Relaxed point defects in SbZn2Cu3O6 (C2/m)

Each is one defect in a periodic cell, named by the atoms that it adds and removes. Nearby atoms may have rearranged, and its site needn't be the most stable one. Unless it was free, the lattice is the bulk crystal's, which may come from another functional.

Cu in place of one O atom (Cu25O47Sb8Zn16, charge +1), loosely relaxed in r2SCAN:
96
Lattice="10.7299 0 -0.0355 5.3649 9.3032 -0.0178 -3.6128 0 11.5488" pbc="T T T"
Sb 5.388 0.014 0.017
Zn 5.397 3.116 -0.016
Sb 8.061 4.645 -0.004
Sb 13.417 4.679 -0.044
Zn 5.357 6.19 -0.008
Zn 10.741 6.218 0.022
Sb 5.495 9.275 0.244
O 7.075 0.007 1.049
O 4.486 1.48 1.024
O 1.863 3.177 1.033
O 7.207 3.178 1.033
O 4.393 4.647 1.028
O 9.759 4.681 1.025
O 7.195 6.128 1.023
O 12.562 6.142 1.001
O 9.84 7.87 1.028
O 9.876 1.55 1.071
O 4.452 7.741 1.073
Cu 7.804 8.096 1.316
Cu 1.34 0.237 2.809
Cu 12.512 6.114 2.841
Cu 7.121 0.01 2.888
Cu 4.416 1.456 2.875
Cu 9.811 1.541 2.893
Cu 1.779 3.168 2.871
Cu 7.144 3.202 2.877
Cu 4.45 4.652 2.867
Cu 9.802 4.658 2.865
Cu 7.135 6.047 2.863
Cu 4.388 7.796 2.9
Cu 9.861 7.894 2.879
O 1.83 0.032 4.671
O 7.186 0.031 4.726
O 4.391 1.482 4.719
O 9.723 1.507 4.722
O 1.707 3.185 4.71
O 7.079 3.167 4.719
O 4.519 4.65 4.703
O 9.875 4.662 4.699
O 7.079 6.122 4.694
O 12.435 6.139 4.677
O 4.368 7.842 4.731
O 9.756 7.847 4.712
Zn 0.859 1.57 5.745
Sb 6.226 4.648 5.736
Sb 11.589 4.666 5.718
Zn 6.226 7.765 5.691
Zn 11.569 7.77 5.74
Sb 3.523 0.02 5.759
Sb 8.89 0.017 5.76
Zn 6.212 1.551 5.806
Zn 3.539 3.107 5.759
Zn 8.9 3.115 5.795
Zn 3.533 6.207 5.76
Zn 8.899 6.216 5.752
O -0.104 0.016 6.78
O 2.679 1.49 6.814
O 0.019 3.194 6.807
O 5.373 3.191 6.806
O 2.562 4.661 6.799
O 7.921 4.666 6.8
O 5.38 6.13 6.767
O 10.738 6.135 6.771
O 2.665 7.836 6.799
O 8.029 7.849 6.781
O 5.214 0.014 6.852
O 8.059 1.466 6.856
Cu 0.088 0.171 8.586
Cu 0.007 3.25 8.64
Cu 5.339 3.205 8.647
Cu 2.647 4.65 8.639
Cu 8.003 4.666 8.639
Cu 5.445 5.971 8.584
Cu 10.706 6.104 8.608
Cu 2.413 7.882 8.614
Cu 7.975 7.88 8.628
Cu 5.417 0.026 8.714
Cu 8.031 1.385 8.712
Cu 2.646 1.454 8.658
Zn 4.432 7.745 10.252
O 0.094 0.092 10.434
O 5.365 6.062 10.426
O 10.641 6.137 10.445
O 2.626 1.476 10.506
O -0.038 3.229 10.478
O 5.305 3.187 10.488
O 8.095 4.646 10.478
O 2.764 4.673 10.48
O 2.521 7.792 10.458
O 7.944 7.842 10.481
O 5.555 0.022 10.573
O 8.08 1.411 10.57
Zn 4.498 1.531 11.515
Zn -0.857 1.643 11.47
Zn 7.139 3.085 11.503
Zn 9.84 7.792 11.456

Cu in place of one O atom (Cu25O47Sb8Zn16, charge -1), loosely relaxed in r2SCAN:
96
Lattice="10.7299 0 -0.0355 5.3649 9.3032 -0.0178 -3.6128 0 11.5488" pbc="T T T"
Sb 0.107 -0.001 0.275
O 7.099 0 1.031
O 4.517 1.457 1.007
O 1.892 3.163 1.003
O 7.199 3.183 1.008
O 4.421 4.628 1.014
O 9.785 4.677 0.996
O 7.26 6.141 0.984
O 12.56 6.122 0.99
O 9.872 7.855 0.991
O 9.79 1.632 1.058
O 4.425 7.673 1.079
Cu 8.296 9.297 1.8
Cu 1.826 3.124 2.846
Cu 7.137 3.184 2.849
Cu 4.471 4.612 2.85
Cu 9.831 4.691 2.832
Cu 12.496 6.127 2.83
Cu 7.195 6.16 2.827
Cu 0.982 0.023 2.932
Cu 7.147 0 2.875
Cu 4.562 1.57 2.874
Cu 9.711 1.564 2.877
Cu 4.352 7.747 2.897
Cu 9.931 7.729 2.858
O 7.196 0 4.719
O 4.436 1.494 4.716
O 9.732 1.482 4.71
O 1.721 3.169 4.686
O 7.086 3.159 4.689
O 9.888 4.65 4.667
O 4.524 4.651 4.684
O 7.087 6.129 4.666
O 12.451 6.142 4.669
O 4.369 7.821 4.729
O 9.801 7.805 4.699
O 7.166 9.301 4.706
Zn 3.559 3.099 5.748
Sb 11.605 4.647 5.693
Sb 6.24 4.654 5.711
Zn 8.924 6.203 5.732
Zn 6.244 7.756 5.747
Sb 8.909 9.302 5.718
Sb 8.895 -0.001 5.762
Zn 0.878 1.546 5.766
Zn 6.222 1.543 5.806
Zn 8.909 3.101 5.755
Zn 3.543 6.201 5.77
Zn 11.588 7.759 5.787
O -0.122 0.001 6.807
O 5.244 -0.001 6.845
O 2.707 1.501 6.793
O 8.059 1.474 6.821
O 0.024 3.172 6.78
O 5.396 3.199 6.782
O 2.583 4.65 6.78
O 7.945 4.653 6.763
O 5.391 6.13 6.76
O 10.761 6.103 6.764
O 2.694 7.828 6.837
O 8.07 7.8 6.777
Cu -0.041 0.003 8.634
Cu 2.684 1.504 8.626
Cu 0.015 3.237 8.614
Cu 5.349 3.223 8.616
Cu 2.675 4.652 8.621
Cu 8.035 4.655 8.604
Cu 5.384 6.062 8.594
Cu 10.716 6.082 8.599
Cu 8.045 7.796 8.61
Cu 5.442 -0.001 8.706
Cu 8.002 1.421 8.672
Cu 2.633 7.875 8.688
O 8.123 4.639 10.446
O 5.345 6.083 10.431
O 10.671 6.116 10.436
O 0.066 0.002 10.472
O 2.647 1.493 10.469
O 8.019 1.481 10.514
O -0.021 3.219 10.45
O 5.307 3.188 10.453
O 2.761 4.665 10.464
O 2.65 7.819 10.53
O 8.008 7.811 10.454
O 5.551 0 10.567
Zn -0.884 1.63 11.336
Zn 4.479 7.674 11.304
Sb 1.816 0.002 11.502
Zn 4.496 1.537 11.471
Zn 1.794 3.118 11.495
Zn 7.145 3.094 11.5
Sb 4.463 4.637 11.516
Sb -0.904 4.667 11.534
Zn 1.778 6.209 11.52
Zn 7.157 6.186 11.479
Zn 9.86 7.767 11.455

Cu in place of one Zn atom (Cu25O48Sb8Zn15, charge -1), loosely relaxed in r2SCAN:
96
Lattice="10.7299 0 -0.0355 5.3649 9.3032 -0.0178 -3.6128 0 11.5488" pbc="T T T"
Zn 2.659 1.559 -0.006
Cu 10.732 3.119 -0.032
Zn 5.364 6.2 -0.018
O 7.068 0.001 1.017
O 9.844 1.413 1.025
O 4.517 1.472 1.026
O 7.183 3.18 1.026
O 4.396 4.659 1.025
O 9.719 4.708 1.032
O 7.187 6.131 1.013
O 12.572 6.137 1.01
O 4.519 7.813 1.025
O 9.881 7.832 1.007
O 7.071 9.287 1.029
O 1.914 3.174 1.06
Cu 12.512 6.095 2.844
Cu 9.82 7.85 2.847
Cu 7.153 0.002 2.854
Cu 4.457 1.444 2.865
Cu 9.803 1.39 2.851
Cu 1.836 3.22 2.885
Cu 7.137 3.212 2.861
Cu 4.454 4.65 2.862
Cu 9.782 4.717 2.859
Cu 7.151 6.097 2.854
Cu 4.46 7.86 2.864
Cu 7.141 9.291 2.863
O 1.85 0 4.722
O 4.404 1.474 4.709
O 9.769 1.472 4.694
O 1.724 3.177 4.726
O 7.086 3.174 4.703
O 4.534 4.653 4.706
O 9.898 4.655 4.699
O 7.085 6.129 4.699
O 12.453 6.128 4.687
O 4.403 7.826 4.71
O 9.769 7.828 4.693
O 12.582 9.302 4.68
Zn 6.24 1.55 5.747
Zn 8.922 3.102 5.737
Sb 6.24 4.652 5.744
Sb 11.605 4.653 5.732
Zn 8.922 6.202 5.739
Zn 6.24 7.754 5.747
Zn 11.605 7.754 5.729
Sb 14.287 9.301 5.719
Sb 3.558 0 5.755
Zn 0.874 1.549 5.764
Zn 3.557 3.104 5.756
Zn 3.557 6.199 5.756
O 5.265 0.001 6.787
O 2.711 1.474 6.801
O 8.076 1.472 6.778
O 0.028 3.174 6.808
O 5.39 3.178 6.785
O 2.58 4.653 6.806
O 7.946 4.655 6.778
O 5.391 6.128 6.788
O 10.76 6.129 6.777
O 2.711 7.827 6.799
O 8.075 7.829 6.783
O 5.262 9.302 6.793
Cu 2.66 1.444 8.645
Cu 8.047 1.39 8.621
Cu -0.026 3.211 8.65
Cu 5.28 3.221 8.625
Cu 2.661 4.651 8.649
Cu 8.057 4.708 8.617
Cu 5.333 6.095 8.63
Cu 10.699 6.096 8.622
Cu 2.655 7.859 8.645
Cu 8.023 7.854 8.628
Cu 10.702 9.291 8.61
Cu -0.041 0.001 8.655
O 8 1.414 10.448
O 8.126 4.708 10.443
O 10.772 9.287 10.442
O 0.046 -0.001 10.493
O 2.598 1.472 10.483
O -0.069 3.179 10.485
O 5.2 3.173 10.45
O 2.719 4.658 10.487
O 5.274 6.135 10.465
O 10.658 6.131 10.461
O 2.596 7.812 10.485
O 7.965 7.832 10.468
Sb 1.751 0.002 11.529
Sb 7.114 0.003 11.511
Zn 4.456 1.56 11.516
Zn 1.751 3.103 11.53
Sb 4.439 4.649 11.52
Sb 9.794 4.65 11.503
Zn 7.116 6.183 11.512
Zn 4.429 7.751 11.52
Zn 9.804 7.753 11.503

Cu in place of one Sb atom (Cu25O48Sb7Zn16, charge -4), loosely relaxed in r2SCAN:
96
Lattice="10.7299 0 -0.0355 5.3649 9.3032 -0.0178 -3.6128 0 11.5488" pbc="T T T"
Cu 10.729 -0.001 -0.037
Zn 2.57 1.485 -0.008
Zn 5.363 3.1 -0.019
Zn 10.728 6.201 -0.037
Zn 5.362 6.324 -0.018
Zn 7.936 7.816 -0.023
Sb 10.725 9.3 -0.036
O 4.522 1.482 1.018
O 9.833 1.558 1.043
O 7.192 3.174 1.008
O 4.389 4.641 1.02
O 9.755 4.656 0.999
O 7.217 6.094 1.044
O 12.555 6.124 0.992
O 9.885 7.818 1.003
O 12.396 9.302 1.024
O 1.817 0 1.082
O 1.852 3.207 1.061
O 4.462 7.733 1.066
Cu 9.788 1.497 2.829
Cu 7.169 3.191 2.845
Cu 9.808 4.635 2.835
Cu 12.536 6.109 2.829
Cu 9.815 7.858 2.837
Cu 1.844 0.001 2.866
Cu 7.124 -0.001 2.865
Cu 4.453 1.442 2.853
Cu 1.793 3.206 2.885
Cu 4.442 4.667 2.855
Cu 7.16 6.095 2.867
Cu 4.418 7.794 2.852
O 1.849 -0.001 4.726
O 4.408 1.481 4.704
O 9.771 1.476 4.691
O 1.731 3.165 4.728
O 7.091 3.171 4.694
O 9.892 4.648 4.684
O 4.528 4.654 4.704
O 7.095 6.136 4.71
O 12.457 6.13 4.678
O 4.405 7.822 4.713
O 9.772 7.82 4.688
O 12.57 9.301 4.688
Zn 8.925 3.094 5.734
Sb 6.242 4.651 5.746
Zn 8.923 6.201 5.738
Zn 6.239 7.756 5.739
Zn 11.608 7.756 5.736
Sb -1.807 -0.001 5.773
Sb 3.559 0 5.756
Zn 0.874 1.546 5.756
Zn 6.243 1.545 5.752
Zn 3.559 3.1 5.756
Sb 0.875 4.65 5.764
Zn 3.558 6.207 5.757
O -0.089 0 6.803
O 5.269 0 6.784
O 2.709 1.482 6.806
O 8.076 1.48 6.779
O 0.025 3.17 6.814
O 5.387 3.166 6.781
O 7.955 4.646 6.788
O 2.589 4.654 6.807
O 5.391 6.13 6.797
O 10.752 6.136 6.764
O 2.711 7.825 6.801
O 8.074 7.821 6.788
Cu -0.006 -0.001 8.644
Cu 5.276 0 8.644
Cu 8.06 1.51 8.639
Cu 5.323 3.206 8.624
Cu 8.038 4.631 8.637
Cu 5.311 6.11 8.647
Cu 10.689 6.093 8.606
Cu 8.025 7.859 8.639
Cu 2.662 1.442 8.657
Cu -0.057 3.191 8.664
Cu 2.671 4.669 8.656
Cu 2.691 7.8 8.663
O 8.015 1.566 10.425
O 5.261 3.207 10.448
O 10.626 6.093 10.43
O 2.645 7.741 10.45
O 5.446 9.302 10.449
O 10.659 9.301 10.41
O 2.592 1.481 10.492
O -0.077 3.175 10.501
O 2.721 4.643 10.491
O 8.086 4.658 10.472
O 5.286 6.126 10.484
O 7.956 7.818 10.474
Zn 4.542 1.484 11.516
Zn 7.115 2.976 11.51
Sb 4.43 4.651 11.519
Sb 9.795 4.651 11.501
Zn 9.908 7.816 11.499

Cu in place of one Sb atom (Cu25O48Sb7Zn16, charge -2, atomic moments summing to 1.9 μB), loosely relaxed in r2SCAN:
96
Lattice="10.7299 0 -0.0355 5.3649 9.3032 -0.0178 -3.6128 0 11.5488" pbc="T T T"
Cu 16.093 9.302 -0.054
Zn 8.138 1.492 -0.025
Zn 5.363 3.102 -0.019
Zn 13.502 7.807 -0.043
O 4.509 1.476 1.018
O 9.867 1.497 1.021
O 7.199 3.171 1.014
O 9.756 4.645 1.003
O 4.391 4.656 1.021
O 7.213 6.104 1.037
O 12.564 6.129 0.997
O 4.501 7.803 1.038
O 9.872 7.824 1.003
O 7.099 9.302 1.028
O 12.402 9.302 1.026
O 1.849 3.196 1.055
Cu 1.792 0 2.844
Cu 9.826 1.432 2.819
Cu 7.152 3.209 2.849
Cu 9.825 4.635 2.836
Cu 12.52 6.093 2.832
Cu 4.456 7.865 2.836
Cu 9.808 7.871 2.838
Cu 4.446 1.429 2.853
Cu 1.783 3.216 2.881
Cu 4.46 4.668 2.855
Cu 7.15 6.083 2.863
Cu 12.495 9.302 2.851
O 1.859 -0.001 4.707
O 4.407 1.474 4.705
O 9.767 1.468 4.682
O 1.726 3.175 4.727
O 7.088 3.177 4.7
O 9.901 4.646 4.685
O 4.537 4.655 4.705
O 7.091 6.127 4.708
O 12.452 6.124 4.683
O 4.401 7.83 4.7
O 9.769 7.828 4.691
O 12.575 9.302 4.694
Zn 8.925 3.092 5.736
Sb 11.603 4.649 5.728
Sb 6.242 4.652 5.747
Zn 8.923 6.199 5.738
Zn 6.239 7.756 5.733
Zn 11.606 7.758 5.74
Sb 3.559 0.003 5.755
Zn 0.875 1.545 5.752
Zn 6.241 1.544 5.758
Zn 3.559 3.1 5.755
Zn 3.558 6.209 5.757
Sb 3.557 9.301 5.756
O -0.094 -0.001 6.795
O 2.711 1.474 6.804
O 8.08 1.471 6.792
O 0.028 3.176 6.812
O 5.391 3.175 6.782
O 7.946 4.645 6.787
O 2.579 4.655 6.804
O 5.393 6.124 6.793
O 10.755 6.127 6.764
O 2.713 7.831 6.812
O 8.075 7.829 6.783
O 10.622 9.302 6.786
Cu -0.014 0 8.639
Cu 5.332 3.218 8.628
Cu 8.019 4.631 8.637
Cu 5.329 6.092 8.643
Cu 10.698 6.083 8.61
Cu 8.033 7.872 8.636
Cu 10.689 9.301 8.65
Cu 2.67 1.429 8.656
Cu 8.022 1.436 8.656
Cu -0.039 3.208 8.662
Cu 2.654 4.666 8.654
Cu 2.653 7.868 8.675
O 10.631 6.104 10.437
O 5.439 9.302 10.446
O 10.745 9.301 10.448
O 2.606 1.475 10.492
O 7.977 1.497 10.454
O -0.085 3.171 10.498
O 5.266 3.197 10.456
O 8.086 4.645 10.47
O 2.721 4.655 10.487
O 5.28 6.129 10.478
O 2.611 7.805 10.473
O 7.971 7.824 10.472
Zn -1.024 1.492 11.535
Zn 7.116 2.989 11.512
Sb 4.431 4.652 11.52
Sb 9.795 4.651 11.501
Zn 7.116 6.2 11.512
Zn 1.751 6.312 11.53
Zn 4.341 7.808 11.517
Sb 7.112 9.299 11.51

Cu in place of one Sb atom (Cu25O48Sb7Zn16, charge -3, atomic moments summing to 1 μB), loosely relaxed in r2SCAN:
96
Lattice="10.7299 0 -0.0355 5.3649 9.3032 -0.0178 -3.6128 0 11.5488" pbc="T T T"
Zn 2.581 1.488 -0.004
Zn 10.728 6.197 -0.036
Zn 5.353 6.327 -0.006
Zn 7.941 7.822 -0.007
O 7.033 0.003 1.046
O 4.534 1.486 1.02
O 9.869 1.487 0.995
O 7.202 3.171 1.007
O 4.386 4.639 1.025
O 9.755 4.64 1.003
O 7.215 6.095 1.046
O 12.552 6.116 0.993
O 9.899 7.816 1.004
O 1.886 0.01 1.115
O 1.849 3.207 1.065
O 4.432 7.712 1.081
Cu 9.831 1.413 2.799
Cu 7.151 3.212 2.838
Cu 9.825 4.633 2.833
Cu 12.53 6.093 2.828
Cu 9.814 7.872 2.835
Cu 12.494 9.299 2.848
Cu 1.888 0.004 2.893
Cu 4.447 1.428 2.851
Cu 1.784 3.216 2.888
Cu 4.451 4.671 2.858
Cu 7.145 6.091 2.87
Cu 4.407 7.788 2.867
O 4.396 1.474 4.705
O 9.775 1.457 4.67
O 1.723 3.174 4.735
O 7.085 3.183 4.69
O 9.907 4.645 4.686
O 4.535 4.659 4.712
O 7.087 6.13 4.718
O 12.456 6.122 4.684
O 4.402 7.819 4.732
O 9.764 7.823 4.689
O 7.215 9.3 4.727
O 12.582 9.297 4.69
Zn 6.242 1.545 5.739
Zn 8.929 3.087 5.717
Sb 6.239 4.649 5.745
Zn 8.923 6.199 5.739
Zn 11.608 7.756 5.731
Sb 8.922 9.299 5.736
Sb -1.807 0 5.773
Zn 0.872 1.544 5.762
Zn 3.559 3.103 5.756
Sb 0.877 4.653 5.764
Zn 3.552 6.212 5.774
Zn 6.239 7.757 5.755
O -0.102 0.004 6.803
O 5.265 0.001 6.765
O 2.718 1.476 6.8
O 8.079 1.482 6.76
O 0.026 3.181 6.806
O 5.394 3.17 6.776
O 7.945 4.641 6.779
O 2.574 4.656 6.808
O 5.396 6.117 6.801
O 10.757 6.127 6.759
O 2.706 7.844 6.821
O 8.083 7.825 6.789
Cu -0.015 0.003 8.645
Cu 8.073 1.514 8.624
Cu 5.336 3.211 8.623
Cu 8.027 4.625 8.633
Cu 10.696 6.084 8.605
Cu 8.031 7.871 8.643
Cu 10.59 9.299 8.599
Cu 2.666 1.43 8.654
Cu -0.05 3.208 8.661
Cu 2.654 4.668 8.66
Cu 5.33 6.09 8.653
Cu 2.647 7.886 8.693
O 8.046 1.589 10.41
O 5.263 3.205 10.447
O 10.628 6.093 10.427
O 5.446 9.298 10.447
O 10.592 9.292 10.376
O 2.58 1.487 10.485
O -0.073 3.184 10.495
O 2.725 4.661 10.491
O 8.094 4.661 10.467
O 5.276 6.131 10.485
O 2.608 7.813 10.497
O 7.944 7.815 10.474
Sb 1.752 0.002 11.529
Cu 7.115 -0.001 11.511
Zn 4.536 1.479 11.499
Zn 7.125 2.973 11.499
Zn 1.75 3.103 11.529
Sb -0.931 4.648 11.539
Sb 4.434 4.65 11.52
Zn 9.897 7.815 11.497

Cu in place of one Sb atom (Cu25O48Sb7Zn16, charge -1, atomic moments summing to 0.9 μB), loosely relaxed in r2SCAN:
96
Lattice="10.7299 0 -0.0355 5.3649 9.3032 -0.0178 -3.6128 0 11.5488" pbc="T T T"
Cu 16.092 9.302 -0.054
Sb 5.366 0.002 -0.019
Zn 5.361 3.099 -0.019
Sb 2.682 4.65 -0.01
Sb 8.047 4.649 -0.028
Zn 10.729 6.2 -0.036
Zn 5.364 6.31 -0.018
Zn 13.495 7.808 -0.045
O 7.04 0 1.047
O 4.506 1.476 1.02
O 9.883 1.465 1.018
O 7.204 3.17 1.016
O 9.757 4.639 1.005
O 4.396 4.659 1.02
O 7.212 6.106 1.035
O 12.567 6.129 0.997
O 4.505 7.812 1.041
O 9.872 7.824 0.999
O 7.099 9.301 1.031
O 1.844 3.195 1.053
Cu 1.804 0.004 2.843
Cu 9.83 1.41 2.815
Cu 7.151 3.211 2.848
Cu 9.827 4.631 2.837
Cu 12.521 6.094 2.832
Cu 4.446 7.869 2.836
Cu 9.807 7.872 2.835
Cu 4.444 1.428 2.855
Cu 1.782 3.221 2.879
Cu 4.461 4.669 2.854
Cu 7.145 6.086 2.861
Cu 12.49 9.299 2.854
O 1.858 0 4.704
O 4.406 1.472 4.706
O 9.766 1.467 4.676
O 1.726 3.177 4.723
O 7.09 3.177 4.697
O 9.902 4.647 4.685
O 4.537 4.654 4.702
O 7.089 6.126 4.705
O 12.454 6.126 4.681
O 4.398 7.828 4.699
O 9.768 7.826 4.686
O 12.576 9.3 4.697
Zn 8.925 3.096 5.735
Sb 6.239 4.65 5.744
Zn 8.922 6.202 5.738
Zn 6.242 7.758 5.736
Zn 11.601 7.755 5.738
Sb 8.922 9.299 5.736
Sb -1.806 0.001 5.773
Zn 0.879 1.545 5.752
Zn 6.239 1.544 5.755
Zn 3.559 3.101 5.754
Sb 0.877 4.652 5.764
Zn 3.556 6.203 5.757
O -0.095 0.001 6.797
O 2.714 1.474 6.802
O 8.083 1.473 6.795
O 0.027 3.176 6.81
O 5.393 3.175 6.787
O 7.943 4.647 6.789
O 2.579 4.654 6.81
O 5.391 6.124 6.795
O 10.755 6.124 6.769
O 2.715 7.835 6.815
O 8.074 7.827 6.787
O 10.621 9.302 6.787
Cu -0.009 0.002 8.639
Cu 5.336 3.214 8.63
Cu 8.019 4.63 8.637
Cu 5.328 6.09 8.644
Cu 10.698 6.079 8.612
Cu 8.034 7.872 8.638
Cu 10.676 9.298 8.648
Cu 2.672 1.428 8.653
Cu 8.031 1.432 8.658
Cu -0.041 3.208 8.659
Cu 2.652 4.67 8.657
Cu 2.648 7.89 8.677
O 10.634 6.106 10.439
O 5.44 9.301 10.447
O 5.378 -0.001 10.462
O 2.607 1.479 10.489
O 7.971 1.488 10.453
O -0.088 3.17 10.494
O 5.267 3.194 10.455
O 8.085 4.641 10.472
O 2.723 4.662 10.49
O 5.274 6.131 10.477
O 2.595 7.836 10.474
O 7.971 7.824 10.473
Zn -1.018 1.493 11.538
Zn 4.516 1.493 11.519
Zn 7.114 2.993 11.512
Zn 4.348 7.808 11.521

Zn in place of one O atom (Cu24O47Sb8Zn17, charge +2), loosely relaxed in r2SCAN:
96
Lattice="10.7299 0 -0.0355 5.3649 9.3032 -0.0178 -3.6128 0 11.5488" pbc="T T T"
Sb 10.7 0.004 -0.018
Sb 8.048 4.68 -0.024
Zn 8.042 7.765 -0.021
Sb 5.349 0.028 0.202
O 1.705 0.068 1.015
O 9.879 1.497 1.017
O 1.976 3.1 1.036
O 7.123 3.206 0.968
O 4.382 4.51 1.025
O 9.763 4.623 0.996
O 7.178 6.13 1.033
O 12.574 6.089 0.982
O 4.525 7.801 1.033
O 12.558 9.28 1.044
O 9.833 7.714 1.068
Zn 3.862 2.656 1.963
Cu 4.889 0.815 2.823
Cu 7.034 3.211 2.815
Cu 9.853 4.645 2.836
Cu 12.517 6.066 2.822
Cu 1.8 0.062 2.864
Cu 9.87 1.444 2.858
Cu 1.607 3.174 2.867
Cu 4.57 4.831 2.862
Cu 7.141 6.095 2.875
Cu 9.777 7.686 2.891
Cu 4.492 7.822 2.879
Cu 12.636 9.269 2.862
O 4.456 1.375 4.626
O 9.802 1.445 4.691
O 1.724 3.147 4.693
O 7.078 3.169 4.656
O 9.915 4.64 4.669
O 4.556 4.666 4.685
O 7.114 6.114 4.71
O 12.465 6.106 4.654
O 4.44 7.816 4.717
O 9.773 7.772 4.719
O 7.245 9.286 4.691
O 12.618 9.269 4.684
Zn 6.254 1.533 5.735
Zn 3.58 3.062 5.698
Zn 8.935 3.081 5.685
Sb 0.89 4.633 5.746
Sb 6.255 4.634 5.743
Zn 11.634 7.73 5.737
Zn 0.901 1.525 5.789
Zn 3.577 6.195 5.758
Zn 8.93 6.184 5.806
Zn 6.268 7.737 5.772
Sb 3.591 9.286 5.775
Sb 8.942 9.277 5.75
O 2.752 1.468 6.804
O 8.084 1.473 6.752
O 0.041 3.159 6.785
O 5.385 3.153 6.757
O 2.61 4.624 6.751
O 7.962 4.607 6.775
O 5.417 6.104 6.797
O 10.787 6.1 6.774
O 2.735 7.81 6.806
O 8.084 7.838 6.84
O 5.287 9.291 6.832
O 10.657 9.281 6.772
Cu 5.355 0 8.63
Cu 7.933 1.455 8.577
Cu -0.023 3.187 8.612
Cu 5.288 3.205 8.602
Cu 8.008 4.56 8.612
Cu 2.705 4.725 8.578
Cu 5.343 6.079 8.633
Cu 10.775 6.066 8.609
Cu 2.664 7.871 8.642
Cu 0.052 0.007 8.703
Cu 2.642 1.395 8.668
Cu 7.95 7.966 8.693
O 7.852 1.501 10.419
O 2.753 4.773 10.422
O 2.553 1.467 10.54
O -0.075 3.157 10.465
O 5.215 3.187 10.451
O 8.084 4.6 10.465
O 5.281 6.139 10.477
O 10.68 6.111 10.458
O 2.616 7.878 10.486
O 10.765 9.302 10.46
O 0.063 0.043 10.573
O 7.909 7.904 10.554
Zn -1.062 1.519 11.218
Zn 1.845 3.193 11.163
Zn 7.034 3.094 11.447
Zn 4.418 1.556 11.514
Sb 9.789 4.661 11.454
Zn 7.11 6.221 11.467
Zn 1.782 6.263 11.482
Zn 9.779 7.758 11.453

Zn in place of one O atom (Cu24O47Sb8Zn17, charge +1, atomic moments summing to 0.9 μB), loosely relaxed in r2SCAN:
96
Lattice="10.7299 0 -0.0355 5.3649 9.3032 -0.0178 -3.6128 0 11.5488" pbc="T T T"
Zn 8.057 7.758 -0.027
Sb 16.082 9.3 -0.04
Sb 5.347 0.033 0.225
O 1.711 0.058 1.026
O 9.896 1.491 1.012
O 1.887 3.152 1.006
O 7.132 3.196 0.972
O 4.378 4.599 1.001
O 9.756 4.609 0.998
O 7.181 6.116 1.022
O 12.571 6.103 0.983
O 4.546 7.799 1.034
O 12.62 9.267 1.032
O 9.819 7.654 1.063
Zn 3.815 2.738 2.126
Cu 4.891 0.835 2.791
Cu 7.038 3.199 2.817
Cu 9.845 4.625 2.836
Cu 4.574 4.935 2.849
Cu 12.524 6.065 2.821
Cu 1.81 0.046 2.873
Cu 9.879 1.446 2.852
Cu 1.522 3.2 2.852
Cu 7.141 6.094 2.864
Cu 9.754 7.674 2.886
Cu 4.499 7.81 2.876
Cu 12.665 9.281 2.851
O 4.462 1.363 4.657
O 9.801 1.445 4.689
O 1.704 3.144 4.689
O 7.079 3.166 4.66
O 9.911 4.635 4.672
O 4.558 4.681 4.68
O 7.114 6.115 4.703
O 12.463 6.101 4.655
O 4.438 7.814 4.715
O 9.767 7.767 4.719
O 7.245 9.281 4.702
O 12.619 9.269 4.678
Zn 6.249 1.528 5.737
Zn 3.582 3.054 5.655
Zn 8.93 3.077 5.688
Sb 0.888 4.627 5.749
Sb 6.253 4.635 5.737
Zn 11.631 7.727 5.721
Zn 0.903 1.523 5.796
Zn 3.572 6.191 5.762
Zn 8.929 6.186 5.796
Zn 6.271 7.74 5.768
Sb 3.588 9.283 5.771
Sb 8.944 9.273 5.759
O 2.611 4.613 6.749
O 2.749 1.471 6.804
O 8.081 1.467 6.754
O 0.033 3.159 6.793
O 5.381 3.159 6.754
O 7.962 4.614 6.766
O 5.42 6.11 6.789
O 10.786 6.099 6.765
O 2.733 7.807 6.803
O 8.084 7.834 6.846
O 5.281 9.289 6.827
O 10.664 9.26 6.776
Cu 7.96 1.443 8.585
Cu -0.029 3.185 8.624
Cu 5.288 3.202 8.6
Cu 8.013 4.598 8.6
Cu 2.707 4.683 8.58
Cu 5.344 6.073 8.624
Cu 10.757 6.082 8.596
Cu 2.667 7.866 8.643
Cu 10.746 9.281 8.609
Cu 0.008 0.001 8.699
Cu 2.655 1.431 8.665
Cu 7.949 7.963 8.701
O 7.887 1.489 10.425
O 5.239 3.176 10.45
O 8.083 4.635 10.443
O 2.749 4.737 10.423
O 10.663 6.129 10.436
O 10.791 9.294 10.448
O 2.578 1.484 10.522
O -0.077 3.16 10.48
O 5.278 6.117 10.462
O 2.622 7.858 10.486
O 0.039 0.033 10.555
O 7.908 7.909 10.558
Zn 1.826 3.168 11.231
Zn -1.031 1.523 11.29
Zn 4.427 1.543 11.503
Zn 7.066 3.098 11.451
Sb 4.437 4.662 11.517
Sb 9.784 4.677 11.451
Zn 1.774 6.242 11.485
Zn 7.107 6.22 11.467
Zn 9.786 7.759 11.451
